Relaxed crystal structures

Ir2HgAs2 (I4/mmm), relaxed in r2SCAN:
{"group": "I4/mmm", "cell": {"a": 3.937, "c": 15.693}, "sites": [["Hg", "2a", 0, 0, 0], ["Ir", "4d", 0, 0.5, 0.25], ["As", "4e", 0, 0, 0.3418]]}

Co2HgAs2 (I4/mmm), relaxed in r2SCAN:
{"group": "I4/mmm", "cell": {"a": 3.597, "c": 16.035}, "sites": [["Hg", "2a", 0, 0, 0], ["Co", "4d", 0, 0.5, 0.25], ["As", "4e", 0, 0, 0.337]]}

CsOs2As2 (I4/mmm), relaxed in r2SCAN:
{"group": "I4/mmm", "cell": {"a": 3.979, "c": 15.211}, "sites": [["Cs", "2a", 0, 0, 0], ["Os", "4d", 0, 0.5, 0.25], ["As", "4e", 0, 0, 0.3446]]}

Ru2TlAs2 (I4/mmm), relaxed in r2SCAN:
{"group": "I4/mmm", "cell": {"a": 4.028, "c": 13.577}, "sites": [["Tl", "2a", 0, 0, 0], ["Ru", "4d", 0, 0.5, 0.25], ["As", "4e", 0, 0, 0.3477]]}

Ir2TlAs2 (I4/mmm), relaxed in r2SCAN:
{"group": "I4/mmm", "cell": {"a": 4.011, "c": 13.43}, "sites": [["Tl", "2a", 0, 0, 0], ["Ir", "4d", 0, 0.5, 0.25], ["As", "4e", 0, 0, 0.3541]]}

Rh2TlAs2 (I4/mmm), relaxed in PBEsol:
{"group": "I4/mmm", "cell": {"a": 3.955, "c": 13.037}, "sites": [["Tl", "2a", 0, 0, 0], ["Rh", "4d", 0, 0.5, 0.25], ["As", "4e", 0, 0, 0.3571]]}

Ir2TlAs2 (I4/mmm), relaxed in PBEsol:
{"group": "I4/mmm", "cell": {"a": 3.987, "c": 13.046}, "sites": [["Tl", "2a", 0, 0, 0], ["Ir", "4d", 0, 0.5, 0.25], ["As", "4e", 0, 0, 0.3583]]}

Co2TlAs2 (I4/mmm), relaxed in PBEsol:
{"group": "I4/mmm", "cell": {"a": 3.684, "c": 13.476}, "sites": [["Tl", "2a", 0, 0, 0], ["Co", "4d", 0, 0.5, 0.25], ["As", "4e", 0, 0, 0.3502]]}

Rh2TlAs2 (I4/mmm), relaxed in r2SCAN:
{"group": "I4/mmm", "cell": {"a": 3.987, "c": 13.425}, "sites": [["Tl", "2a", 0, 0, 0], ["Rh", "4d", 0, 0.5, 0.25], ["As", "4e", 0, 0, 0.3529]]}

Rh2TlAs2 (P4/nmm), relaxed in r2SCAN:
{"group": "P4/nmm", "origin": 2, "cell": {"a": 4.201, "c": 10.813}, "sites": [["Tl", "2c", 0.25, 0.25, 0.2529], ["Rh", "2a", 0.75, 0.25, 0], ["Rh", "2c", 0.25, 0.25, 0.621], ["As", "2b", 0.75, 0.25, 0.5], ["As", "2c", 0.25, 0.25, 0.8789]]}

Rh2TlAs2 (Amm2), relaxed in r2SCAN:
{"group": "Amm2", "cell": {"a": 3.975, "b": 4, "c": 14.288}, "sites": [["Tl", "2a", 0, 0, 0.216], ["Rh", "2a", 0, 0, 0.5005], ["Rh", "2b", 0.5, 0, 0.0004], ["As", "2a", 0, 0, 0.905], ["As", "2b", 0.5, 0, 0.5985]]}
